Relaxed surfaces of Nb3V7O20 (Cm)

Miller indices refer to the conventional cell with roughly a = 6.5 Å, b = 6.5 Å, c = 14.7 Å, beta = 90.1°. A slab's termination, or an adsorbate's site, needn't be the most stable one. Unless it was free, the lattice is the bulk crystal's, which may come from another functional.

A (010) slab (12 Nb, 80 O and 28 V atoms, net moment 40 μB), relaxed in r2SCAN with the first 50 atoms held:
120
Lattice="6.5022 0 0 0.0041 14.7657 0 0 0 27.2644" pbc="T T F"
O 1.992 0.02 11.996
O 4.508 0.042 11.996
V 3.329 1.494 11.996
V 6.447 2.891 11.996
O 1.947 2.993 11.996
O 4.606 2.985 11.996
V 3.201 4.28 11.996
Nb 6.471 5.803 11.996
O 1.997 5.883 11.996
O 4.504 5.871 11.996
V 3.223 7.371 11.996
O 1.988 8.858 11.996
O 4.514 8.86 11.996
Nb 6.483 8.963 11.996
V 3.241 10.45 11.996
O 1.932 11.824 11.996
O 4.585 11.824 11.996
V 6.502 11.837 11.996
V 3.274 13.202 11.996
Nb 0.08 14.724 11.996
O 0.003 1.521 13.312
O 0.019 4.411 13.323
O 0.005 7.371 13.315
O 0.004 10.35 13.33
O 6.499 13.309 13.327
O 3.27 4.411 13.942
O 3.256 7.371 13.949
O 3.255 10.35 13.935
O 3.248 13.309 13.938
O 3.254 1.521 13.952
O 1.257 0.042 15.268
O 5.243 0.02 15.268
V 0.078 1.494 15.268
V 3.196 2.891 15.268
O 1.355 2.985 15.268
O 5.198 2.993 15.268
V 6.453 4.28 15.268
Nb 3.22 5.803 15.268
O 1.253 5.871 15.268
O 5.248 5.883 15.268
V 6.475 7.371 15.268
O 1.263 8.86 15.268
O 5.239 8.858 15.268
Nb 3.232 8.963 15.268
V 6.492 10.45 15.268
O 1.334 11.824 15.268
V 3.251 11.837 15.268
O 5.183 11.824 15.268
V 0.023 13.202 15.268
Nb 3.331 14.724 15.268
O 3.278 10.438 7.396
O 3.246 1.533 7.459
O 3.248 4.367 7.451
O 3.26 7.4 7.47
O 3.259 13.252 7.467
O 5.291 2.937 8.502
V 3.229 3.005 8.486
O 1.185 5.881 8.461
O 5.353 8.873 8.466
Nb 3.272 9.018 8.539
O 5.289 11.839 8.521
V 3.269 11.925 8.542
O 1.199 14.759 8.487
O 5.275 0.003 8.553
O 1.259 2.935 8.555
O 5.257 5.838 8.585
O 1.273 8.916 8.607
O 1.283 11.814 8.577
Nb 3.271 0.081 8.67
Nb 3.285 5.927 8.673
V 0.012 4.361 8.838
V 0.022 7.386 8.818
V 0.044 10.408 8.832
V 0.013 13.25 8.834
V 0.007 1.507 8.852
O 3.238 1.488 10.007
O 3.224 4.397 9.991
O 3.264 7.353 10.046
O 3.314 10.378 9.976
O 3.255 13.29 10.01
O 6.5 1.486 10.627
O 0.014 4.378 10.623
O 0.004 10.377 10.628
O 6.491 13.286 10.631
O 6.5 7.374 10.673
O 3.249 1.486 16.637
O 3.265 4.378 16.641
O 3.249 7.374 16.592
O 3.255 10.377 16.637
O 3.24 13.286 16.633
O 0.013 7.353 17.219
O 6.489 1.488 17.257
O 6.475 4.397 17.274
O 0.063 10.378 17.289
O 0.004 13.29 17.254
V 3.258 1.507 18.412
V 3.263 4.361 18.426
V 3.273 7.386 18.446
V 3.295 10.408 18.432
V 3.265 13.25 18.43
Nb 0.02 0.081 18.594
Nb 0.034 5.927 18.591
O 2.024 0.003 18.711
O 4.51 2.935 18.71
O 2.006 5.838 18.68
O 4.524 8.916 18.657
Nb 0.021 9.018 18.726
O 2.038 11.839 18.743
O 4.534 11.814 18.687
V 0.018 11.925 18.722
O 2.04 2.937 18.762
V 6.48 3.005 18.779
O 4.436 5.881 18.804
O 2.102 8.873 18.798
O 4.45 14.759 18.777
O 6.497 1.533 19.806
O 6.499 4.367 19.813
O 0.009 7.4 19.795
O 0.008 13.252 19.798
O 0.026 10.438 19.868

A (100) slab (12 Nb, 80 O and 28 V atoms, net moment 40 μB), relaxed in r2SCAN with the first 50 atoms held:
120
Lattice="6.5447 0 0 0 14.7657 0 0 0 27.2094" pbc="T T F"
V 3.272 1.492 11.917
Nb 0 14.723 11.919
O 1.316 1.519 11.993
O 5.229 1.519 11.993
V 3.272 4.279 12.046
O 1.327 4.41 11.977
O 5.218 4.41 11.977
Nb 0 5.801 12.027
O 1.319 7.37 11.992
V 3.272 7.37 12.025
O 5.226 7.37 11.992
Nb 0 8.961 12.017
O 1.334 10.348 11.994
O 5.211 10.348 11.994
V 3.272 10.448 12.008
V 0 11.836 11.999
V 3.272 13.2 11.976
O 1.331 13.307 12.002
O 5.214 13.307 12.002
V 0 2.89 12.051
O 3.272 0.018 13.255
O 3.272 2.991 13.3
O 3.272 5.881 13.251
O 3.272 8.855 13.261
O 3.272 11.822 13.317
O 0 2.982 13.892
O 0 11.821 13.915
O 0 0.04 13.989
O 0 5.869 13.995
O 0 8.858 13.985
V 0 1.491 15.168
O 1.956 1.518 15.244
O 4.588 1.518 15.244
O 1.946 4.409 15.228
O 4.599 4.409 15.228
O 1.953 7.369 15.243
O 4.591 7.369 15.243
O 1.939 10.347 15.245
O 4.606 10.347 15.245
V 3.272 11.835 15.25
V 0 13.2 15.227
Nb 3.272 14.722 15.171
V 3.272 2.889 15.302
V 0 4.278 15.297
Nb 3.272 5.8 15.278
V 0 7.369 15.276
Nb 3.272 8.96 15.268
V 0 10.447 15.259
O 1.942 13.306 15.253
O 4.603 13.306 15.253
O 0 2.9 7.457
O 0 11.76 7.518
O 0 5.856 7.554
O 0 8.809 7.56
O 0 14.724 7.554
O 2.009 1.446 8.492
O 4.536 1.446 8.492
V 0 1.584 8.502
O 2.012 4.418 8.487
O 4.532 4.418 8.487
V 0 7.413 8.542
O 2.042 7.363 8.492
O 4.502 7.363 8.492
O 2.003 10.315 8.513
O 4.542 10.315 8.513
V 0 13.305 8.534
O 2.019 13.292 8.483
O 4.526 13.292 8.483
V 0 4.443 8.603
V 0 10.417 8.596
V 3.272 2.917 8.84
V 3.272 11.826 8.841
Nb 3.272 14.753 8.844
Nb 3.272 5.807 8.882
Nb 3.272 8.924 8.876
O 0 2.995 9.936
O 0 0.001 10.004
O 0 5.922 10
O 0 8.868 10.014
O 0 11.832 10.003
O 3.272 2.954 10.593
O 3.272 11.817 10.611
O 3.272 5.844 10.701
O 3.272 8.892 10.695
O 3.272 14.737 10.686
O 0 14.75 16.504
O 0 2.92 16.623
O 0 5.838 16.581
O 0 8.899 16.576
O 0 11.825 16.623
O 3.272 0.037 17.246
O 3.272 2.966 17.184
O 3.272 8.828 17.242
O 3.272 5.909 17.256
O 3.272 11.814 17.254
Nb 0 14.752 18.328
V 0 2.893 18.393
Nb 0 5.804 18.402
Nb 0 8.935 18.395
V 0 11.84 18.394
V 3.272 1.505 18.634
O 1.259 1.437 18.727
O 5.286 1.437 18.727
V 3.272 4.455 18.707
V 3.272 7.456 18.717
O 1.275 10.326 18.738
O 5.27 10.326 18.738
V 3.272 10.472 18.684
O 1.257 13.299 18.731
O 5.288 13.299 18.731
V 3.272 13.353 18.668
O 1.264 4.407 18.752
O 5.28 4.407 18.752
O 1.234 7.368 18.774
O 5.311 7.368 18.774
O 3.272 2.895 19.676
O 3.272 5.852 19.71
O 3.272 8.829 19.71
O 3.272 11.783 19.748
O 3.272 14.722 19.701
